Relaxed structures: amorphous Hf51Ba40Ti9 oxide

A learned potential made each cell by melting and quenching, and DFT then relaxed it at 0 K.

A cell of the glass, with its volume free (Ba16Hf20O62Ti3), relaxed in r2SCAN+rVV10:
101
Lattice="11.9111 0 0 0 11.9111 0 0 0 11.9111" pbc="T T T"
O 7.385 4.665 0.409
O 9.054 7.219 0.397
Ti 1.723 1.368 0.594
O 6.187 7.738 0.839
O 0.02 1.203 1.227
Hf 10.2 2.291 1.23
O 9.163 11.691 1.343
O 8.112 2.321 1.485
Ba 4.475 3.584 1.527
O 11.06 3.997 1.466
O 3.564 8.633 1.511
Ba 8.15 9.056 1.872
O 2.83 1.534 1.979
Ba 11.076 6.477 2.043
O 0.416 9.022 2.039
O 6.116 11.466 2.285
Ti 2.03 8.481 2.499
Hf 7.68 0.64 2.606
O 1.823 6.692 2.86
Ba 7.92 4.561 3.237
O 5.341 5.525 3.205
Ba 11.175 11.097 3.19
O 10.091 1.755 3.268
Ba 0.776 2.793 3.445
Ba 5.198 8.005 3.628
O 9.013 7.047 3.679
Ba 3.767 0.016 3.839
O 2.721 9.28 4.017
O 7.319 2.045 4.084
O 4.822 2.864 4.134
O 8.506 11.633 4.182
O 11.847 5.1 4.365
O 1.165 0.393 4.511
O 2.605 4.214 4.828
Hf 1.664 6.045 4.757
Hf 4.65 4.796 4.908
Hf 9.162 1.534 5.091
O 9.985 9.533 5.088
O 3.632 6.614 5.333
O 9.528 3.506 5.384
Hf 9.405 7.672 5.498
O 1.006 7.792 5.6
Hf 6.06 2.37 5.711
O 6.525 4.424 5.664
O 10.663 0.44 6.042
O 5.052 0.634 6.093
O 0.54 2.657 6.143
Hf 2.803 8.948 6.053
O 4.736 9.101 6.06
Hf 11.126 4.26 6.249
Ba 6.971 10.668 6.218
O 7.699 7.836 6.347
Hf 0.912 0.537 6.418
O 2.549 10.904 6.391
O 10.452 6.213 6.499
O 7.753 1.575 6.592
O 4.384 3.606 6.789
O 1.119 5.299 6.811
Hf 2.364 3.523 6.864
Hf 10.361 10.401 6.882
O 2.496 1.535 7.25
Hf 0.27 7.13 7.425
O 10.727 8.512 7.509
Ba 8.165 5.134 7.737
Hf 4.001 11.827 7.73
O 0.119 11.028 7.807
O 2.162 8.097 7.923
O 8.839 10.741 7.932
O 10.527 3.959 8.11
Ba 5.744 8.164 8.43
O 5.393 10.688 8.478
Ba 9.45 1.547 8.732
O 2.277 3.651 8.855
O 2.396 11.526 8.968
O 4.309 1.358 9.184
O 0.354 1.41 9.39
O 0.308 6.769 9.401
O 7.451 3.473 9.5
Ba 4.914 3.931 9.505
Hf 2.337 1.71 9.575
O 7.811 6.905 9.666
Hf 0.551 11.268 9.819
Hf 1.903 7.974 9.975
Ba 9.879 8.478 10.061
Ba 11.87 4.196 10.32
O 3.866 8.712 10.336
O 10.471 11.277 10.445
O 0.672 9.371 10.478
O 7.734 0.758 10.784
O 5.318 6.168 10.793
Ba 5.342 11.628 11.042
O 9.725 2.571 11.219
O 1.986 0.087 11.294
O 8.039 9.946 11.35
O 2.171 2.765 11.405
Hf 7.563 2.839 11.376
Ti 8.916 11.462 11.412
O 2.453 6.732 11.455
O 5.63 2.405 11.626
Hf 7.315 6.48 11.551
Hf 4.267 7.534 11.832

A cell of the glass, with its volume free (Ba15Hf19O61Ti4), relaxed in r2SCAN+rVV10:
99
Lattice="11.5888 0 0 0 11.5888 0 0 0 11.5888" pbc="T T T"
O 9.739 3.942 0.536
Hf 8.548 2.234 0.62
Ba 7.008 10.099 0.747
O 9.963 0.837 1.026
O 0.476 7.942 0.986
O 0.898 11.062 1.107
Hf 10.123 7.709 1.203
Ba 0.68 2.612 1.436
O 3.278 6.603 1.359
O 8.527 6.396 1.544
O 4.084 9.39 1.547
O 9.506 9.528 1.56
O 7.058 1.1 1.691
O 7.598 3.71 1.784
Hf 1.237 6.159 1.768
O 4.49 2.674 2.229
Hf 10.872 10.941 2.213
Ti 9.342 4.734 2.303
O 10.819 6.033 2.382
Ba 3.291 0.118 2.596
Ti 3.488 8.165 2.746
Hf 6.284 2.626 2.935
O 1.499 4.56 2.896
O 10.365 3.258 3.077
O 6.734 9.809 3.294
Ba 7.054 7.038 3.446
O 1.806 7.276 3.479
O 0.291 0.739 3.585
O 11.379 9.378 3.56
O 9.378 11.497 3.676
O 4.649 7.462 3.873
O 2.814 9.529 3.944
Ba 3.72 4.909 3.98
Hf 7.365 11.488 4.029
O 8.742 5.009 4.094
O 5.579 0.969 4.168
O 8.037 2.041 4.2
O 6.207 4.155 4.236
Hf 10.09 1.742 4.346
Ti 1.14 8.724 4.513
Ba 11.45 5.229 4.925
O 3.11 0.683 5.126
Hf 1.19 0.49 5.478
O 0.889 2.677 5.535
Hf 7.759 3.721 5.466
O 7.825 7.728 5.664
Ba 4.962 9.428 5.722
Ba 9.646 9.59 5.698
Ti 4.881 1.462 5.867
O 4.034 3.086 5.868
O 0.257 7.758 5.853
O 7.401 10.956 5.867
O 10.694 0.653 6
O 9.738 3.128 6.017
O 1.035 10.142 5.964
O 6.489 2.277 6.513
O 2.497 5.258 6.489
Hf 2.266 3.286 6.856
O 7.261 4.945 6.929
O 2.888 8.336 7.12
O 4.678 0.18 7.212
Hf 7.246 6.905 7.285
Hf 10.95 2.131 7.389
O 1.316 1.02 7.515
Hf 0.863 8.814 7.618
O 5.223 6.838 7.861
Hf 2.943 6.552 8.023
O 0.662 3.593 8.148
O 7.031 8.835 8.193
Ba 7.394 0.33 8.304
O 3.365 2.264 8.32
Ba 5.459 3.913 8.339
O 10.45 9.13 8.273
Hf 3.086 0.042 8.585
O 9.716 1.412 8.614
O 8.626 6.648 8.657
O 1.119 7.096 8.659
O 1.619 10.238 8.858
O 2.922 4.766 9.187
Hf 5.334 8.398 9.376
Hf 8.839 8.626 9.42
O 4.479 10.202 9.483
Ba 11.05 5.349 9.789
Hf 2.015 2.797 9.871
O 3.715 7.228 9.986
O 8.54 10.399 10.183
Ba 11.025 11.51 10.245
O 2.785 0.872 10.344
O 0.261 2.377 10.51
O 7.484 2.34 10.587
O 6.681 8.04 10.717
O 5.232 4.698 10.923
O 9.756 7.571 10.874
Ba 7.581 5.489 11.005
Hf 3.409 5.432 11.137
Ba 2.239 9.224 11.241
Ba 5.032 2.079 11.428
O 2.905 3.425 11.503
O 1.3 5.427 11.5

A cell of the glass, with its volume free (Ba15Hf20O61Ti3), relaxed in r2SCAN+rVV10:
99
Lattice="11.7511 0 0 0 11.7511 0 0 0 11.7511" pbc="T T T"
O 3.905 3.4 0.126
Hf 10.369 2.477 0.171
O 9.223 8.166 0.367
O 6.142 0.821 0.454
O 6.562 9.526 0.547
Hf 4.636 9 0.649
O 5.293 7.147 0.692
Ba 10.72 10.34 0.708
O 3.985 11.135 0.809
O 7.781 5.666 0.906
Hf 7.367 7.612 0.934
O 2.366 9.034 0.858
O 1.232 6.167 0.968
Hf 7.342 2.294 1.066
Hf 4.333 1.525 1.195
O 0.323 3.225 1.16
O 1.394 11.425 1.373
Ba 10.369 5.827 1.534
O 9.141 3.3 1.594
O 10.66 1.12 1.869
O 2.603 2.453 2.097
O 5.66 2.753 2.091
Ba 4.771 5.132 2.1
Hf 1.488 7.75 2.117
Hf 0.88 1.431 2.421
O 11.37 8.223 2.371
O 4.419 9.262 2.708
Hf 2.833 10.766 2.679
O 7.563 7.953 2.938
O 4.333 0.411 2.974
Ba 6.585 10.866 2.98
O 7.916 1.59 3.12
O 2.715 6.617 3.3
Hf 9.836 2.679 3.473
O 2.039 9.19 3.729
O 1.763 0.292 3.846
O 10.143 4.563 3.822
O 11.748 2.316 4.025
Ba 0.981 4.83 4.243
O 5.217 6.707 4.255
Hf 3.693 8.089 4.381
Ba 10.373 8.949 4.624
Hf 6.784 7.906 4.827
Ti 7.326 1.949 4.881
Ba 3.924 1.977 4.852
O 6.235 3.312 4.996
O 6.451 0.413 5.34
O 7.888 9.601 5.264
O 9.044 2.394 5.393
O 5.24 9.094 5.41
O 11.518 6.85 5.452
Ba 0.638 0.81 6.081
O 2.775 7.575 6.103
O 2.361 4 6.244
O 7.293 6.619 6.247
Ba 4.838 5.112 6.288
O 3.158 0.177 6.429
Ba 9.631 5.204 6.45
Hf 6.936 10.69 6.785
Hf 0.946 7.601 6.893
O 11.421 9.306 6.904
O 11.327 3.354 7.343
O 4.577 2.359 7.706
O 8.205 11.746 7.713
Ti 3.863 0.725 7.938
Hf 1.322 3.958 7.923
O 0.927 5.962 7.998
Ba 4.088 9.053 8.003
O 5.377 11.359 8.044
O 6.862 9 8.061
O 1.891 1.921 8.255
Hf 7.072 6.981 8.297
O 11.578 0.128 8.401
O 5.118 6.517 8.399
O 9.198 7.051 8.372
Ba 9.489 1.955 8.502
O 1.56 8.767 8.522
O 7.426 4.866 8.793
Hf 11.584 9.822 8.871
O 2.791 11.507 9.283
Ti 1.112 0.871 9.508
Ba 4.894 4.018 9.596
O 9.62 9.976 9.684
O 2.051 4.215 9.912
Hf 9.436 8.067 10.065
O 11.383 8.095 10.158
Ba 7.1 11.133 10.202
Ba 1.91 6.904 10.339
O 7.526 7.07 10.424
O 0.08 2.088 10.484
O 3.872 9.33 10.583
O 0.619 10.824 10.55
Hf 8.009 4.97 10.722
O 9.811 4.175 10.842
Hf 2.538 10.798 11.201
O 2.464 1.254 11.258
O 6.845 3.488 11.264
O 8.822 1.309 11.412
Hf 1.941 3.162 11.623

A cell of the glass, with its volume free (Ba15Hf19O61Ti4), relaxed in r2SCAN+rVV10:
99
Lattice="11.6173 0 0 0 11.6173 0 0 0 11.6173" pbc="T T T"
Hf 7.748 11.203 0.026
Hf 10.994 1.748 0.247
O 8.957 7.774 0.529
Ba 5.83 5.377 0.574
O 0.21 3.478 0.943
O 3.683 7.533 1.211
Ti 2.072 3.544 1.256
O 6.637 9.924 1.318
O 0.01 0.254 1.447
O 7.019 0.972 1.452
O 9.124 4.533 1.528
Hf 1.8 6.808 1.523
O 0.594 8.509 1.518
O 2.805 1.982 1.74
O 9.098 10.403 1.717
O 9.726 1.848 1.885
Hf 7.897 2.903 1.967
Ba 2.193 10.87 2.006
Hf 8.065 8.415 2.211
O 2.548 4.992 2.267
O 11.509 6.111 2.342
O 6.696 7.038 2.492
O 6.082 3.499 2.565
Hf 10.119 0.089 2.946
Hf 6.653 11.238 2.911
Hf 10.505 4.332 2.985
Hf 11.509 8.109 3.404
Ba 4.634 8.477 3.411
O 4.745 11.321 3.357
O 1.976 7.677 3.483
O 11.378 10.13 3.62
O 0.528 3.261 3.736
O 8.235 0.453 3.833
O 8.774 3.52 3.839
O 9.387 7.952 3.761
O 7.198 9.504 3.835
Ba 4.065 2.245 4.121
Ba 6.61 5.25 4.44
O 10.532 5.427 4.687
O 10.726 1.002 4.758
Ba 1.887 5.494 5.132
Ti 0.352 2.301 5.27
O 0.147 7.709 5.47
O 5.902 7.796 5.471
Hf 7.707 8.567 5.52
O 1.815 1.353 5.594
O 4.244 4.467 5.618
Ti 10.167 6.729 5.818
Ba 8.367 1.875 5.893
O 8.285 6.548 5.942
Ba 0.223 10.632 6.096
O 5.542 2.004 6.368
O 0.389 3.779 6.451
O 9.635 8.597 6.573
O 7.506 10.109 6.802
Hf 5.041 3.671 7.324
O 6.338 5.209 7.3
O 10.988 1.792 7.502
O 10.29 5.86 7.521
Ba 4.699 7.278 7.591
Hf 8.1 5.795 7.942
O 8.705 3.809 8.026
O 2.285 6.384 8.012
Hf 10.8 3.845 8.063
Ba 5.915 0.057 8.162
Hf 8.838 9.445 8.225
O 1.855 10.281 8.191
Ba 1.988 1.817 8.319
O 7.457 7.766 8.317
Ba 0.457 7.927 8.337
O 10.516 10.544 8.441
O 8.407 1.031 8.453
O 3.429 3.841 8.49
O 6.054 2.983 9.009
Hf 10.288 0.789 9.096
O 0.573 4.362 9.336
O 4.413 9.309 9.255
O 9.796 8.074 9.523
Hf 2.433 5.23 9.65
Ti 2.997 10.441 9.558
O 3.711 0.462 9.653
Hf 7.809 2.602 9.754
O 10.015 2.783 10.038
O 8.005 5.768 9.995
O 4.116 6.37 10.118
O 7.889 9.856 10.085
O 0.383 0.908 10.286
O 6.804 0.817 10.442
Hf 7.894 7.741 10.432
Hf 4.171 8.111 10.986
O 9.518 0.402 11.072
O 1.463 6.48 11.128
O 6.09 7.851 11.249
O 2.614 9.65 11.178
O 2.922 3.877 11.305
Ba 10.48 5.546 11.286
Ba 10.989 9.7 11.377
Ba 4.82 1.986 11.503
O 7.367 3.25 11.602

A cell of the glass, with its volume free (Ba16Hf20O62Ti3), relaxed in r2SCAN+rVV10:
101
Lattice="11.6958 0 0 0 11.6958 0 0 0 11.6958" pbc="T T T"
Hf 1.385 0.332 0.177
O 2.008 2.43 0.209
O 9.372 9.627 0.154
Ba 6.831 10.748 0.257
Hf 11.571 9.319 0.403
O 3.611 0.098 0.452
Ti 0.154 5.96 0.521
O 1.171 7.728 0.511
O 11.06 4.264 0.69
O 10.334 7.056 0.831
O 7.219 7.808 1.117
O 1.394 10.384 1.282
O 6.386 3.949 1.395
O 0.092 1.253 1.537
Ba 3.735 4.704 1.47
Ba 9.334 0.621 1.747
O 1.255 5.364 1.85
O 4.733 7.272 1.755
Hf 0.618 3.18 1.895
Hf 9.168 8.417 2.039
O 6.326 0.677 2.118
Ba 8.724 4.953 2.064
O 4.164 2.192 2.195
Hf 4.334 0.146 2.324
O 10.847 9.466 2.34
Ba 2.526 8.337 2.638
Hf 6.139 8.345 2.822
Hf 6.102 2.582 2.896
O 7.765 9.636 2.887
O 4.825 9.889 2.975
O 8.096 2.601 3.135
O 10.792 3.392 3.228
O 1.867 3.265 3.434
O 9.308 7.118 3.494
O 2.805 0.345 3.622
Ba 0.431 11.183 4.021
O 4.848 3.874 4.128
O 6.205 6.931 4.128
O 9.856 0.668 4.211
Ba 11.56 5.715 4.228
Hf 3.315 2.23 4.271
O 2.848 6.369 4.287
O 5.217 1.268 4.421
Hf 9.498 2.627 4.632
Ba 7.442 11.583 4.9
Hf 4.808 5.726 5.157
O 2.001 8.835 5.353
O 9.366 4.538 5.592
Ba 8.184 6.965 5.824
Ba 4.322 10.079 5.845
O 7.862 2.346 5.91
Ti 2.446 7.098 5.942
O 4.333 7.552 6.143
O 2.863 1.917 6.187
O 7.122 9.386 6.211
O 0.727 6.517 6.328
O 10.536 2.404 6.438
O 6.28 5.3 6.447
O 3.456 5.113 6.566
O 0.658 0.192 6.685
Ba 5.306 2.831 6.878
Hf 8.85 3.475 7.356
O 6.638 0.183 7.546
Ti 10.905 0.975 7.567
Ba 0.854 9.39 7.72
Hf 2.171 1.063 7.903
O 3.136 10.995 7.881
Ba 1.163 4.598 7.982
Hf 7.041 9.948 8.058
O 10.381 10.93 8.145
O 2.325 7.169 8.331
Ba 4.873 6.41 8.396
O 9.163 1.66 8.456
O 10.012 4.54 8.545
O 5.212 9.431 8.501
O 0.367 1.829 8.669
O 3.221 2.568 8.824
O 7.107 3.285 8.815
O 8.537 8.707 8.795
Hf 7.272 1.23 9.211
O 7.981 11.077 9.731
Hf 9.77 10.014 9.798
Hf 3.932 10.508 9.757
O 2.339 0.398 9.995
O 5.202 0.592 9.978
Ba 9.279 6.516 10.018
O 11.245 8.618 10.067
O 2.347 9.38 10.155
Hf 2.012 7.413 10.268
Ba 10.349 2.791 10.503
O 0.693 5.791 10.462
O 6.455 5.957 10.573
Hf 3.705 1.946 10.671
O 3.705 6.657 10.92
O 4.761 3.554 10.961
Hf 6.803 3.859 11.034
O 7.596 1.87 11.116
O 5.109 9.237 11.072
O 11.381 11.177 11.056
O 8.623 4.489 11.324
Hf 5.49 7.376 11.608

A cell of the glass, with its volume free (Ba15Hf19O61Ti4), relaxed in r2SCAN+rVV10:
99
Lattice="11.6728 0 0 0 11.6728 0 0 0 11.6728" pbc="T T T"
Ti 7.554 10.463 0.011
O 4.085 1.706 0.123
O 9.729 2.446 0.073
O 6.896 8.804 0.25
O 1.433 0.661 0.307
Hf 2.122 10.451 0.463
O 2.232 8.215 0.805
Ba 11.048 4.627 0.954
O 11.193 7.383 0.977
O 1.716 3.407 1.26
Ba 6.514 1.868 1.447
O 0.33 10.042 1.476
Hf 2.688 1.758 1.643
O 7.908 11.026 1.638
Ba 10.866 1.046 2.088
O 3.276 10.974 2.119
Ba 3.775 5.194 2.323
Hf 0.84 8.284 2.364
Ba 9.118 8.856 2.517
O 4.207 2.597 2.654
Ba 5.607 9.638 2.854
O 8.561 1.468 3.346
O 9.855 3.965 3.269
O 5.654 6.907 3.282
O 1.764 1.149 3.391
O 2.026 6.964 3.508
O 6.518 3.284 3.718
O 1.611 9.596 3.789
O 10.216 10.935 3.763
O 11.126 8.253 3.87
O 4.963 0.315 4.021
Ti 8.37 3.215 4.022
Hf 2.904 11.309 4.174
Hf 4.855 2.324 4.568
O 8.367 7.547 4.609
Hf 6.704 6.438 4.832
O 3.587 3.887 4.93
O 3.81 9.482 4.922
Hf 11.594 10.097 4.935
O 7.632 10.275 4.909
Hf 8.853 0.265 4.97
O 8.074 4.9 5.107
Ba 10.507 5.934 5.062
Hf 2.433 8.043 5.104
O 10.589 1.032 5.718
O 8.266 2.318 5.694
O 1.433 11.213 5.671
Ba 1.182 2.197 5.818
O 3.634 1.114 5.974
O 3.636 6.884 6.17
O 6.36 7.913 6.243
O 10.074 9.718 6.182
O 1.22 5.178 6.348
Hf 8.272 8.801 6.293
O 5.906 5.367 6.423
O 0.845 8.489 6.392
Ba 5.493 10.612 6.438
O 5.687 2.61 6.539
Hf 3.136 4.92 6.565
Hf 7.286 3.887 6.785
O 8.455 0.237 7.057
O 9.432 3.901 7.294
O 9.51 7.499 7.313
Hf 9.781 1.944 7.38
O 2.85 3.172 7.603
Ti 4.187 1.965 7.682
Hf 5.154 7.019 7.716
Ti 11.053 8.721 7.659
O 7.546 9.604 8.052
Ba 2.316 10.234 8.185
O 11.481 2.204 8.327
O 11.328 10.291 8.31
O 4.056 5.399 8.418
O 4.324 8.625 8.415
O 5.806 0.387 8.469
Ba 11.364 5.139 8.505
O 7.275 4.033 8.749
O 3.217 0.796 8.814
Hf 7.699 11.483 8.856
O 8.806 1.565 9.21
O 11.219 7.739 9.289
O 4.829 2.757 9.374
O 6.215 6.544 9.393
Hf 5.607 4.583 9.939
Ba 8.532 7.521 9.886
Ba 11.137 0.328 10.208
Hf 4.633 0.588 10.265
Ba 2.458 3.601 10.324
Hf 8.608 3.355 10.353
O 9.616 5.036 10.436
O 8.859 10.466 10.394
O 1.288 9.6 10.45
O 1.205 5.906 10.623
O 6.568 0.124 10.883
O 3.842 10.567 10.941
Hf 0.662 7.723 10.999
Ba 4.524 7.909 10.967
O 6.934 3.732 11.326
O 4.399 5.187 11.372
